Relaxed surfaces of HfZr7Si10Se2 (Amm2)

Miller indices refer to the conventional cell with roughly a = 3.7 Å, b = 3.7 Å, c = 51.6 Å. A slab's termination, or an adsorbate's site, needn't be the most stable one. Unless it was free, the lattice is the bulk crystal's, which may come from another functional.

A (001) slab (1 Hf, 2 Se, 10 Si and 7 Zr atoms), relaxed in r2SCAN with the first 12 atoms held:
20
Lattice="3.6866 0 0 0 3.7073 0 0 0 38.6942" pbc="T T F"
Zr 1.843 0 12.779
Si 0 1.854 13.608
Si 1.843 1.854 15.145
Zr 0 0 15.815
Zr 1.843 1.854 17.918
Si 0 0 18.587
Si 1.843 0 20.146
Hf 0 1.854 20.804
Zr 1.843 0 22.884
Si 0 1.854 23.548
Si 1.843 1.854 25.087
Zr 0 0 25.915
Se 1.843 0 7.409
Zr 0 1.854 8.498
Si 0 0 10.631
Si 1.843 1.854 10.627
Si 1.843 0 28.063
Si 0 1.854 28.067
Zr 1.843 1.854 30.196
Se 0 0 31.285

A (117) slab (5 Hf, 10 Se, 50 Si and 35 Zr atoms), relaxed in r2SCAN with the first 32 atoms held:
100
Lattice="5.2283 0 0 1.2559 27.3396 0 0 0 26.4338" pbc="T T F"
Se 4.016 7.421 11.1
Si 2.687 19.181 11.115
Zr 5.287 26.961 11.104
Zr 3.987 23.668 11.322
Zr 1.402 8.354 11.431
Si 1.373 24.293 11.544
Si 2.702 15.063 12.427
Zr 1.417 3.663 12.54
Zr 5.316 15.694 12.651
Se 4.031 4.597 12.871
Zr 4.016 12.396 12.867
Si 1.387 20.213 12.869
Si 0.117 1.204 13.053
Si 2.731 1.203 13.053
Si 1.402 13.177 13.144
Hf 4.002 20.833 13.089
Si 5.301 25.307 13.291
Si 2.716 9.94 13.382
Si 5.331 9.939 13.381
Zr 2.702 17.676 13.355
Se 1.417 6.546 13.563
Si 5.316 18.306 13.579
Zr 2.687 26.086 13.568
Zr 1.387 22.793 13.785
Zr 4.031 7.48 13.895
Si 4.002 23.418 14.007
Si 5.331 14.188 14.89
Zr 4.045 2.789 15.003
Zr 2.716 14.819 15.114
Se 1.431 3.722 15.334
Zr 1.417 11.521 15.33
Si 4.016 19.338 15.332
Si 2.711 16.851 7.36
Se 4.015 6.25 7.769
Zr 5.275 17.431 7.773
Si 1.407 22.031 7.797
Zr 1.403 5.388 7.97
Si 1.349 14.998 8.027
Zr 3.966 14.191 8.099
Si 5.278 27.072 8.231
Si 2.739 2.94 8.285
Si 5.31 2.943 8.262
Si 5.276 20.115 8.316
Hf 3.966 22.567 8.264
Zr 2.663 19.46 8.44
Se 1.395 8.277 8.546
Si 2.702 11.633 8.546
Si 5.262 11.647 8.503
Zr 1.415 0.484 8.7
Si 3.93 25.216 8.784
Zr 1.32 24.566 8.884
Zr 4.007 9.145 9.04
Si 5.315 15.918 9.957
Zr 4.024 4.56 10.154
Zr 2.688 16.585 10.158
Zr 1.375 13.312 10.394
Si 4.021 21.045 10.385
Se 1.409 5.533 10.538
Si 0.123 2.076 10.598
Si 2.701 2.079 10.604
Hf 1.392 21.71 10.582
Si 3.997 14.042 10.702
Zr 5.301 18.572 10.844
Si 2.698 26.123 10.78
Si 2.709 10.815 10.897
Si 5.297 10.819 10.899
Si 0.149 0.324 15.535
Si 2.738 0.328 15.536
Hf 1.405 19.936 15.596
Si 4.004 12.368 15.659
Si 2.707 24.445 15.732
Si 2.745 9.065 15.833
Si 5.322 9.069 15.837
Se 4.038 5.61 15.896
Zr 5.318 16.798 15.86
Zr 5.329 25.17 16.039
Si 2.689 17.459 16.079
Zr 1.423 6.583 16.281
Zr 4.017 21.904 16.276
Si 1.39 22.566 16.474
Zr 1.439 1.996 17.393
Zr 5.378 13.93 17.55
Zr 4.028 10.662 17.736
Si 2.766 13.277 17.653
Se 4.052 2.866 17.888
Si 1.439 26.834 17.929
Si 4 26.849 17.887
Hf 4.045 19.065 17.974
Si 1.428 18.414 18.095
Si 2.708 8.202 18.151
Si 5.364 8.202 18.172
Si 1.417 11.426 18.204
Zr 2.73 15.943 18.254
Zr 2.737 24.29 18.335
Si 5.353 23.485 18.408
Zr 4.044 5.755 18.464
Se 1.432 4.893 18.665
Si 5.293 16.51 18.659
Zr 1.432 21.059 18.66
Si 3.998 21.622 19.076

A (115) slab (5 Hf, 10 Se, 50 Si and 35 Zr atoms), relaxed in r2SCAN with the first 36 atoms held:
100
Lattice="5.2283 0 0 -1.3436 26.5792 0 0 0 27.8206" pbc="T T F"
Si 0.058 5.866 11.979
Si 2.673 5.865 11.979
Se 1.358 11.233 11.992
Zr 3.972 12.193 12.236
Si 3.987 2.665 12.516
Si 0.044 18.965 12.605
Si 3.958 24.134 12.568
Zr 1.373 3.467 12.719
Hf 1.344 24.771 12.729
Zr 2.658 19.614 12.77
Zr 0.073 0.208 13.241
Zr 1.358 16.35 13.29
Zr 0.044 21.652 13.287
Si 2.687 0.852 13.404
Si 3.972 17.153 13.494
Si 2.658 22.301 13.451
Zr 3.987 7.625 13.774
Se 1.373 8.585 14.017
Si 0.058 13.952 14.03
Si 2.673 13.951 14.03
Si 0.073 5.222 14.513
Si 2.687 5.223 14.513
Se 3.987 10.59 14.526
Zr 1.373 11.55 14.769
Si 1.387 2.023 15.05
Si 2.673 18.322 15.139
Si 1.358 23.491 15.102
Zr 4.002 2.825 15.253
Zr 0.058 18.971 15.303
Hf 3.972 24.128 15.263
Zr 3.987 15.707 15.824
Zr 2.673 21.01 15.821
Zr 1.358 26.145 15.775
Si 0.088 0.209 15.938
Si 1.373 16.511 16.028
Si 0.058 21.658 15.985
Si -1.237 25.485 7.348
Si 0.052 20.281 7.392
Zr 2.617 20.902 7.756
Hf 1.32 26.089 7.787
Si 2.615 23.627 8.05
Zr 0.032 1.46 8.233
Si 2.684 2.185 8.198
Si 3.916 18.498 8.227
Zr 0.003 22.984 8.215
Zr 1.305 17.697 8.375
Se 1.344 9.736 8.778
Si 2.601 15.199 9.014
Zr 3.958 8.897 9.063
Si 0.042 15.188 9.057
Se 3.958 11.839 9.37
Si 0.071 6.491 9.594
Si 2.62 6.495 9.559
Si 1.33 3.395 9.752
Zr 1.345 12.757 9.781
Si 1.361 24.737 10.02
Si 2.655 19.588 10.066
Zr 3.952 4.067 10.176
Zr 0.028 20.271 10.202
Hf -1.273 25.421 10.162
Zr 2.684 0.848 10.691
Zr 3.944 17.034 10.741
Zr 2.635 22.312 10.705
Si 0.094 1.529 10.876
Si 0.02 22.944 10.895
Si 1.338 17.79 10.98
Zr 1.359 8.287 11.315
Si 0.049 14.593 11.475
Si 2.639 14.597 11.475
Se 3.973 9.288 11.604
Zr 1.379 7.012 16.323
Se 3.993 7.968 16.544
Si 0.09 13.309 16.552
Si 2.667 13.312 16.557
Se 1.378 9.887 16.94
Si 0.07 4.608 17.041
Si 2.711 4.598 17.039
Zr 3.993 10.885 17.229
Si 3.985 1.309 17.546
Zr 1.399 2.15 17.761
Zr 2.727 18.295 17.796
Hf 1.404 23.409 17.75
Si 0.119 17.647 17.935
Si 4.015 22.812 17.905
Zr 1.377 15.073 18.298
Zr 0.087 20.368 18.302
Zr -1.217 25.533 18.302
Si 2.653 20.964 18.646
Zr 4.006 6.437 18.748
Si 3.993 15.874 18.693
Si 1.407 26.003 18.725
Si 0.049 12.671 18.942
Si 2.711 12.669 18.964
Se 1.389 7.337 19.177
Si 0.074 4.016 19.443
Si 2.735 4.01 19.47
Zr 1.385 10.268 19.482
Se 4.001 9.425 19.761
Zr 4.003 1.603 20.114
Si 1.38 0.674 20.173

A (115) slab (5 Hf, 10 Se, 50 Si and 35 Zr atoms), relaxed in r2SCAN with the first 38 atoms held:
100
Lattice="5.2283 0 0 -1.3436 26.5792 0 0 0 27.3891" pbc="T T F"
Se 3.943 10.513 11.535
Si 0.015 15.879 11.548
Si 2.629 15.881 11.549
Si 0.029 7.152 12.031
Si 2.643 7.15 12.031
Se 1.329 12.518 12.044
Zr 3.943 13.478 12.288
Si 3.958 3.951 12.568
Si 3.929 25.419 12.62
Si 0.015 20.25 12.657
Zr 1.344 4.753 12.771
Zr 2.629 20.9 12.822
Hf 1.314 26.056 12.781
Zr 0.044 1.494 13.293
Zr 1.329 17.636 13.342
Zr 0.015 22.938 13.339
Si 2.658 2.137 13.456
Si 3.943 18.439 13.546
Si 2.629 23.586 13.503
Zr 3.958 8.91 13.826
Se 1.344 9.87 14.069
Si 0.029 15.238 14.082
Si 2.643 15.237 14.082
Si 0.044 6.508 14.565
Si 2.658 6.509 14.565
Se 3.958 11.876 14.578
Zr 1.344 12.836 14.821
Si 1.358 3.308 15.102
Si 2.643 19.607 15.191
Si 1.329 24.777 15.154
Zr 3.972 4.11 15.305
Hf -1.285 25.414 15.315
Zr 0.029 20.257 15.355
Zr 2.673 0.851 15.827
Zr 3.958 16.993 15.876
Zr 2.643 22.295 15.873
Si 0.058 1.494 15.99
Si 0.029 22.943 16.037
Si 0.069 0.165 7.39
Si 3.967 5.237 7.393
Si 0.022 21.553 7.441
Hf 2.632 0.753 7.804
Zr 2.586 22.167 7.804
Zr 1.343 5.984 7.873
Si 2.597 3.438 8.073
Si 2.589 24.892 8.085
Zr -0.008 2.791 8.243
Si 3.889 19.771 8.282
Zr -0.024 24.25 8.262
Zr 1.276 18.977 8.429
Se 1.329 11.059 8.781
Zr 3.943 10.205 9.021
Si 0.022 16.474 9.123
Si 2.575 16.485 9.076
Se 3.939 13.146 9.404
Si 0.042 7.805 9.532
Si 2.617 7.806 9.531
Zr 1.324 14.054 9.834
Si 1.357 4.514 10.018
Si 2.627 20.868 10.12
Si 1.332 26.01 10.06
Hf 0.045 0.113 10.194
Zr 3.946 5.356 10.241
Zr 0.001 21.551 10.254
Zr 2.646 2.129 10.725
Zr 3.916 18.318 10.8
Zr 2.609 23.593 10.752
Si 0.023 2.765 10.919
Si -0.006 24.225 10.947
Si 1.31 19.07 11.035
Zr 1.33 9.57 11.336
Si 1.317 17.866 16.124
Zr 1.353 8.305 16.372
Se 3.967 9.251 16.602
Si 0.06 14.595 16.605
Si 2.635 14.6 16.611
Si 2.679 5.887 17.039
Se 1.35 11.172 16.989
Si 0.051 5.891 17.054
Zr 3.964 12.171 17.283
Zr 1.412 3.419 17.795
Hf 1.38 24.739 17.793
Si 4.038 2.646 17.907
Zr 2.696 19.599 17.858
Si 0.085 18.958 18.024
Si 3.99 24.111 17.951
Zr 0.104 0.216 18.293
Zr 1.343 16.364 18.351
Zr 0.059 21.672 18.363
Si 2.684 0.807 18.645
Si 3.959 17.17 18.747
Si 2.623 22.271 18.699
Zr 3.981 7.687 18.802
Si 0.02 13.956 18.996
Si 2.679 13.955 19.015
Se 1.362 8.616 19.225
Si 0.077 5.252 19.38
Si 2.704 5.275 19.378
Zr 1.356 11.548 19.533
Se 3.973 10.705 19.809

A (113) slab (4 Hf, 8 Se, 40 Si and 28 Zr atoms), relaxed in r2SCAN with the first 33 atoms held:
80
Lattice="5.2283 0 0 1.2852 26.06 0 0 0 25.052" pbc="T T F"
Si 3.958 4.685 10.644
Zr 1.344 5.503 10.769
Si 2.643 16.065 11.054
Si 5.257 16.066 11.054
Si 1.329 25.664 11.193
Hf 2.658 0.253 11.292
Zr 3.958 9.743 11.414
Zr 5.272 2.31 11.605
Se 1.344 10.722 11.563
Si 2.658 2.966 11.705
Si 2.643 20.523 11.732
Zr 5.257 21.185 11.833
Se 3.958 12.768 11.874
Zr 1.344 13.747 12.023
Zr 2.643 23.264 12.15
Si 5.257 23.925 12.25
Si 2.658 7.425 12.383
Si 5.272 7.424 12.383
Zr 3.958 17.987 12.669
Si 1.344 18.806 12.793
Si 1.358 4.292 13.228
Zr 3.972 5.11 13.353
Si 2.658 15.673 13.639
Si 5.272 15.671 13.638
Si 3.958 25.27 13.777
Hf 1.344 25.92 13.876
Zr 1.358 9.35 13.998
Se 3.972 10.329 14.147
Zr 2.673 1.917 14.189
Si 5.287 2.573 14.289
Si 5.272 20.129 14.317
Zr 2.658 20.792 14.418
Se 1.358 12.375 14.459
Si 1.353 19.671 7.556
Zr 3.953 18.74 7.711
Si 1.357 5.079 7.939
Zr 3.959 5.873 8.329
Si 2.675 0.064 8.473
Si 2.644 16.401 8.629
Si 5.225 16.41 8.587
Se 3.952 10.989 8.747
Hf 5.24 0.675 8.82
Si 5.212 3.386 8.849
Si 5.209 21.028 8.895
Zr 2.611 2.754 9.041
Zr 1.336 10.178 9.087
Se 1.336 13.132 9.179
Zr 2.604 21.551 9.25
Si 2.6 24.338 9.362
Zr 3.948 14.058 9.532
Zr 5.214 23.751 9.568
Si 2.667 7.83 9.839
Si 5.24 7.831 9.826
Zr 1.327 18.428 10.105
Si 3.971 19.268 10.239
Zr 3.975 13.34 14.573
Zr 5.267 22.887 14.76
Si 2.684 7.035 14.897
Si 5.284 7.035 14.918
Si 2.635 23.567 14.854
Zr 1.389 17.666 15.274
Si 4.016 18.387 15.608
Zr 1.408 4.651 15.908
Si 4.034 3.904 16.089
Si 2.705 15.311 16.109
Si 5.27 15.318 16.064
Hf 4.004 25.49 16.419
Zr 3.994 9.003 16.492
Si 1.382 24.879 16.639
Zr 0.095 1.526 16.712
Se 1.379 9.973 16.829
Zr 1.376 12.988 16.918
Zr 5.301 20.457 16.94
Si 2.678 2.144 17.002
Si 2.651 19.723 17.042
Si 2.727 6.638 17.278
Si 5.329 6.653 17.298
Se 3.99 12.192 17.266
Zr 2.669 22.458 17.26
Si 5.228 23.128 17.576

A (113) slab (4 Hf, 8 Se, 40 Si and 28 Zr atoms), relaxed in r2SCAN with the first 36 atoms held:
80
Lattice="5.2283 0 0 1.2852 26.06 0 0 0 24.9022" pbc="T T F"
Si 2.629 16.459 10.494
Si 5.243 16.458 10.494
Si 3.929 26.057 10.633
Hf 5.257 0.647 10.732
Zr 1.329 10.137 10.854
Zr 2.643 2.703 11.045
Se 3.943 11.116 11.003
Si 5.257 3.36 11.145
Si 5.243 20.916 11.173
Se 1.329 13.161 11.315
Zr 2.629 21.578 11.273
Zr 3.943 14.14 11.464
Zr 5.243 23.657 11.59
Si 2.629 24.318 11.691
Si 2.643 7.817 11.823
Si 5.257 7.819 11.823
Zr 1.329 18.38 12.109
Si 3.943 19.2 12.234
Si 3.958 4.685 12.669
Zr 1.344 5.503 12.793
Si 2.643 16.065 13.079
Si 5.257 16.066 13.079
Si 1.329 25.664 13.217
Hf 2.658 0.253 13.316
Zr 3.958 9.743 13.439
Zr 5.272 2.31 13.629
Se 1.344 10.722 13.588
Si 2.658 2.966 13.729
Si 2.643 20.523 13.757
Se 3.958 12.768 13.899
Zr 5.257 21.185 13.858
Zr 1.344 13.747 14.048
Zr 2.643 23.264 14.174
Si 5.257 23.925 14.275
Si 2.658 7.425 14.408
Si 5.272 7.424 14.408
Si 3.963 5.456 7.388
Zr 1.338 6.246 7.786
Si 0.051 0.436 7.912
Si 5.212 16.847 8.123
Si 2.578 16.853 8.126
Se 1.32 11.371 8.19
Hf 2.613 1.051 8.251
Si 2.592 3.755 8.28
Zr 5.216 3.127 8.483
Zr 3.934 10.559 8.529
Si 2.625 21.349 8.464
Se 3.929 13.525 8.618
Zr 5.204 21.984 8.756
Si 5.201 24.725 8.812
Zr 1.312 14.482 8.954
Zr 2.585 24.106 9.02
Si 2.619 8.207 9.275
Si 5.261 8.203 9.297
Si 1.262 19.604 9.381
Zr 3.89 18.843 9.539
Si 1.352 5.021 10.091
Zr 3.942 5.849 10.218
Zr 3.959 18.038 14.686
Si 1.318 18.872 14.815
Zr 4.008 5.038 15.363
Si 1.407 4.283 15.525
Si 2.639 15.682 15.605
Si 5.282 15.677 15.627
Zr 1.361 9.4 15.948
Hf 1.379 25.877 15.851
Zr 2.699 1.909 16.15
Si 3.987 25.262 16.057
Se 3.972 10.358 16.284
Si 5.28 2.529 16.445
Zr 3.967 13.325 16.373
Zr 2.676 20.774 16.416
Si 5.3 20.141 16.618
Se 1.353 12.514 16.713
Zr 5.281 22.879 16.715
Si 2.69 7.037 16.779
Si 5.322 7.026 16.776
Si 2.618 23.515 16.994
Zr 1.33 17.645 17.116
Si 3.929 18.444 17.513

A (111) slab (4 Hf, 8 Se, 40 Si and 28 Zr atoms), relaxed in r2SCAN with the first 30 atoms held:
80
Lattice="5.2283 0 0 -1.3144 25.7964 0 0 0 25.2256" pbc="T T F"
Si 2.643 0.527 10.907
Hf 0.029 1.183 10.94
Zr 2.643 3.261 11.045
Si 0.029 3.924 11.079
Si 0.029 8.428 11.307
Si 2.643 8.427 11.307
Si 0.029 16.76 11.73
Si 2.643 16.759 11.73
Si 2.643 21.262 11.958
Zr 0.029 21.931 11.992
Zr 2.643 24.031 12.099
Si 0.029 24.699 12.133
Si 3.958 5.395 12.462
Zr 1.344 6.222 12.504
Zr 3.958 10.505 12.721
Se 1.344 11.494 12.772
Se 3.958 13.561 12.876
Zr 1.344 14.55 12.927
Zr 3.958 18.833 13.144
Si 1.344 19.661 13.186
Si 0.044 0.394 13.517
Hf 2.658 1.051 13.551
Zr 0.044 3.128 13.656
Si 2.658 3.791 13.69
Si 0.044 8.295 13.918
Si 2.658 8.296 13.918
Si 0.044 16.626 14.341
Si 2.658 16.627 14.341
Si 0.044 21.13 14.569
Zr 2.658 21.799 14.603
Se 1.316 11.606 7.426
Se 3.933 13.933 7.535
Zr 3.929 10.816 7.866
Si 1.353 19.988 7.87
Zr 1.319 14.685 8.027
Si 0.052 0.704 8.149
Zr 3.952 19.101 8.104
Si 2.635 4.08 8.325
Hf 2.61 1.374 8.449
Zr -0.015 3.377 8.495
Si 2.598 8.565 8.81
Si 0.032 8.562 8.857
Si -0.017 21.474 9.078
Si 0.007 16.859 9.159
Si 2.643 16.859 9.181
Si 2.595 24.82 9.223
Zr 2.604 22.035 9.39
Zr -0.019 24.251 9.483
Si 1.285 5.55 9.631
Zr 3.911 6.295 9.882
Zr 1.329 10.653 10.175
Se 3.944 11.699 10.257
Se 1.331 13.636 10.344
Zr 3.945 14.656 10.37
Zr 1.325 19.006 10.547
Si 3.969 19.866 10.589
Zr 0.043 23.915 14.729
Si 2.636 24.595 14.755
Si 1.334 5.196 15.05
Zr 3.976 6.035 15.098
Zr 1.354 10.448 15.229
Se 3.967 11.384 15.489
Zr 3.971 14.387 15.457
Se 1.355 13.407 15.602
Zr 1.393 18.785 15.751
Hf 0.089 0.834 16.141
Si 4.026 19.464 16.063
Zr 2.7 3.028 16.262
Si 2.7 0.281 16.411
Si 0.075 8.19 16.41
Si 2.662 8.196 16.364
Si 0.097 3.57 16.57
Si 0.072 16.558 16.74
Si 2.7 16.56 16.741
Zr 0.078 21.693 17.151
Si 2.658 20.984 17.318
Zr 2.676 23.729 17.259
Zr 1.352 5.961 17.517
Si 0.009 24.416 17.511
Si 3.956 5.061 17.762

A (111) slab (4 Hf, 8 Se, 40 Si and 28 Zr atoms), relaxed in r2SCAN with the first 32 atoms held:
80
Lattice="5.2283 0 0 -1.3144 25.7964 0 0 0 25.0203" pbc="T T F"
Zr 2.643 24.031 10.48
Si 0.029 24.699 10.514
Si 3.958 5.395 10.843
Zr 1.344 6.222 10.885
Zr 3.958 10.505 11.102
Se 1.344 11.494 11.152
Se 3.958 13.561 11.257
Zr 1.344 14.55 11.307
Zr 3.958 18.833 11.525
Si 1.344 19.661 11.567
Si 0.044 0.394 11.898
Hf 2.658 1.051 11.931
Zr 0.044 3.128 12.037
Si 2.658 3.791 12.07
Si 0.044 8.295 12.299
Si 2.658 8.296 12.299
Si 0.044 16.626 12.721
Si 2.658 16.627 12.722
Si 0.044 21.13 12.95
Zr 2.658 21.799 12.984
Zr 0.044 23.899 13.09
Si 2.658 24.567 13.124
Si 1.358 5.263 13.454
Zr 3.972 6.089 13.496
Zr 1.358 10.373 13.713
Se 3.972 11.362 13.763
Se 1.358 13.428 13.868
Zr 3.972 14.417 13.918
Zr 1.358 18.701 14.135
Si 3.972 19.528 14.177
Si 2.673 0.262 14.509
Hf 0.058 0.918 14.542
Si 0.034 21.388 7.583
Si -0.023 16.925 7.772
Si 2.614 16.912 7.758
Zr 2.614 22.076 7.832
Si 2.676 24.826 7.763
Zr 0.009 24.113 7.93
Si 1.356 5.476 8.123
Se 3.949 11.482 8.328
Zr 3.958 6.326 8.425
Se 1.33 13.67 8.54
Zr 1.335 10.708 8.742
Si 3.899 19.731 8.665
Zr 3.942 14.654 8.791
Zr 1.3 19.033 8.934
Si 2.607 0.569 9.02
Si -0.013 3.882 9.195
Hf -0.009 1.104 9.339
Zr 2.611 3.299 9.44
Si 0.013 8.442 9.71
Si 2.665 8.442 9.727
Si 0.021 16.76 10.183
Si 2.648 16.757 10.167
Si 2.678 21.221 10.334
Zr 0.035 21.931 10.357
Zr 2.668 3.001 14.658
Si 0.025 3.703 14.686
Si 2.681 8.163 14.836
Si 0.052 8.167 14.85
Si 0.037 16.48 15.292
Si 2.688 16.48 15.309
Zr 0.089 21.631 15.581
Zr 2.707 23.852 15.716
Si 2.712 21.034 15.816
Si 0.095 24.395 16.034
Zr 1.401 5.894 16.083
Zr 3.989 10.266 16.229
Zr 1.366 14.214 16.278
Si 4.03 5.216 16.353
Se 1.372 11.251 16.48
Zr 3.97 18.595 16.595
Se 3.981 13.441 16.693
Si 1.341 19.45 16.896
Hf 2.702 0.873 17.038
Zr 0.097 2.875 17.2
Si 2.724 7.996 17.248
Si 0.033 0.172 17.266
Si 0.087 8.01 17.261
Si 2.677 3.554 17.44

A (104) slab (3 Hf, 6 Se, 30 Si and 21 Zr atoms), relaxed in r2SCAN with the first 26 atoms held:
60
Lattice="3.7073 0 0 1.8536 26.7976 0 0 0 27.0193" pbc="T T F"
Se 3.707 9.823 11.136
Si 3.707 4.311 11.476
Zr 3.707 18.324 11.652
Zr 3.707 25.627 11.824
Si 1.854 12.837 11.999
Se 1.854 7.326 12.339
Si 3.707 0.948 12.431
Si 3.707 20.988 12.414
Zr 3.707 14.898 12.588
Hf 1.854 23.12 13.024
Si 1.854 3.803 13.248
Zr 1.854 10.267 13.181
Si 1.854 17.172 13.239
Zr 3.707 5.867 13.838
Si 3.707 12.331 13.771
Si 1.854 25.758 13.779
Zr 1.854 19.838 14.002
Zr 1.854 1.236 14.43
Si 1.854 15.188 14.589
Si 3.707 21.981 14.615
Se 3.707 8.808 14.68
Si 3.707 3.297 15.02
Zr 3.707 17.309 15.196
Zr 3.707 24.613 15.369
Si 1.854 11.823 15.543
Se 1.854 6.312 15.883
Si 1.854 17.487 7.487
Zr 3.707 19.32 8.204
Si 1.854 13.65 8.542
Se 1.854 8.398 8.743
Si 3.707 22.238 8.779
Zr 3.707 15.925 8.997
Hf 1.854 24.14 9.597
Si 1.854 18.189 9.714
Zr 1.854 11.187 9.751
Si 1.854 4.764 9.883
Si 3.707 13.317 10.139
Si 3.707 0.132 10.173
Zr 3.707 7.018 10.269
Zr 1.854 20.91 10.399
Zr 1.854 2.233 10.921
Si 1.854 16.166 11.012
Si 3.707 22.992 11.062
Si 3.707 19.965 15.986
Si 1.854 26.769 16.005
Zr 3.707 13.901 16.097
Hf 1.854 22.057 16.61
Zr 1.854 9.117 16.75
Si 1.854 16.005 16.839
Si 1.854 2.818 16.879
Si 3.707 11.371 17.136
Zr 3.707 4.947 17.267
Si 1.854 24.745 17.302
Zr 1.854 18.824 17.494
Zr 1.854 0.209 18.019
Si 3.707 20.787 18.239
Se 3.707 7.736 18.276
Si 3.707 2.484 18.476
Zr 3.707 23.618 18.808
Si 1.854 25.451 19.53

A (015) slab (3 Hf, 6 Se, 30 Si and 21 Zr atoms), relaxed in r2SCAN with the first 25 atoms held:
60
Lattice="3.6866 0 0 0 27.3796 0 0 0 26.861" pbc="T T F"
Si 1.843 0.879 11.386
Si 1.843 6.156 11.458
Si 1.843 11.49 11.509
Si 0 16.359 11.727
Se 0 21.885 11.709
Zr 1.843 3.58 12.384
Zr 1.843 8.881 12.447
Si 0 25.464 12.391
Zr 1.843 14.343 12.452
Zr 0 19.007 12.744
Zr 1.843 23.445 13.118
Zr 0 0.728 13.41
Hf 0 6.165 13.424
Zr 0 11.487 13.48
Si 1.843 16.988 13.471
Si 1.843 26.092 14.135
Se 1.843 20.566 14.153
Si 0 3.583 14.353
Si 0 8.879 14.418
Si 0 14.191 14.477
Si 1.843 2.134 14.874
Si 1.843 7.411 14.946
Si 1.843 12.745 14.997
Si 0 17.614 15.215
Se 0 23.14 15.197
Si 0 11.515 7.382
Si 1.843 10.145 7.857
Se 0 20.529 8.189
Si 0 15.317 8.345
Zr 1.843 13.089 8.94
Zr 1.843 7.558 9.006
Si 0 24.26 9.011
Zr 0 17.876 9.401
Zr 1.843 22.023 9.611
Si 1.843 15.773 9.907
Hf 0 4.973 9.984
Zr 0 10.222 9.978
Zr 0 26.753 10.048
Si 0 2.247 10.645
Si 1.843 24.742 10.599
Se 1.843 19.352 10.734
Si 0 7.625 10.905
Si 0 12.945 10.939
Zr 1.843 4.826 15.887
Zr 1.843 15.613 15.86
Zr 1.843 10.158 15.95
Si 0 26.679 15.951
Zr 0 20.397 16.251
Zr 1.843 24.595 16.487
Si 1.843 18.154 16.803
Zr 0 1.961 16.895
Hf 0 7.456 16.938
Zr 0 12.676 16.918
Si 1.843 27.136 17.519
Se 1.843 21.867 17.684
Si 0 4.809 17.875
Si 0 10.215 18.087
Si 1.843 3.478 18.571
Si 1.843 8.803 18.602
Zr 1.843 6.191 19.153
